Relaxed structures from a DFT study of a free-standing 1 nm diameter [010] nanowire of NiSi (Pnma); 22 atoms per repeat

They can include metastable forms, forms that only their symmetry keeps from distorting, and reference structures, such as a clean host or a free molecule. Many lattices were held, and may come from another functional.

A wire (11 Ni and 11 Si atoms), relaxed in PBEsol:
22
Lattice="3.3378 0 0 0 20.5 0 0 -10.25 17.7535" pbc="T F F"
Ni 2.503 6.353 5.011
Si 0.834 4.858 5.263
Si 2.503 3.036 6.052
Si 2.503 8.205 6.374
Ni 0.834 1.527 6.647
Ni 0.834 6.591 6.778
Ni 0.834 4.013 7.415
Ni 0.834 9.078 7.513
Si 2.503 0.572 7.889
Si 2.503 5.592 7.971
Si 0.834 2.245 8.868
Si 0.834 7.454 9.037
Ni 2.503 8.904 9.335
Ni 2.503 3.874 9.422
Ni 2.503 1.398 10.025
Ni 2.503 6.327 10.178
Si 0.834 4.782 10.663
Si 2.503 8.317 11.501
Si 2.503 2.952 11.688
Ni 0.834 6.784 11.951
Ni 0.834 4.171 12.8
Si 2.503 5.714 12.911

A wire (11 Ni and 11 Si atoms, spin-polarized), relaxed in r2SCAN:
22
Lattice="3.3378 0 0 0 20.5 0 0 -10.25 17.7535" pbc="T F F"
Ni 2.503 6.349 4.976
Si 0.834 4.859 5.25
Si 2.503 3.052 6.015
Si 2.503 8.192 6.334
Ni 0.834 1.54 6.643
Ni 0.834 6.572 6.771
Ni 0.834 4.009 7.396
Ni 0.834 9.056 7.48
Si 2.503 0.591 7.889
Si 2.503 5.595 7.982
Si 0.834 2.249 8.86
Si 0.834 7.454 9.017
Ni 2.503 3.886 9.44
Ni 2.503 8.897 9.355
Ni 2.503 1.417 10.024
Ni 2.503 6.34 10.179
Si 0.834 4.787 10.693
Si 2.503 8.296 11.525
Si 2.503 2.966 11.705
Ni 0.834 6.766 11.991
Ni 0.834 4.171 12.825
Si 2.503 5.704 12.941
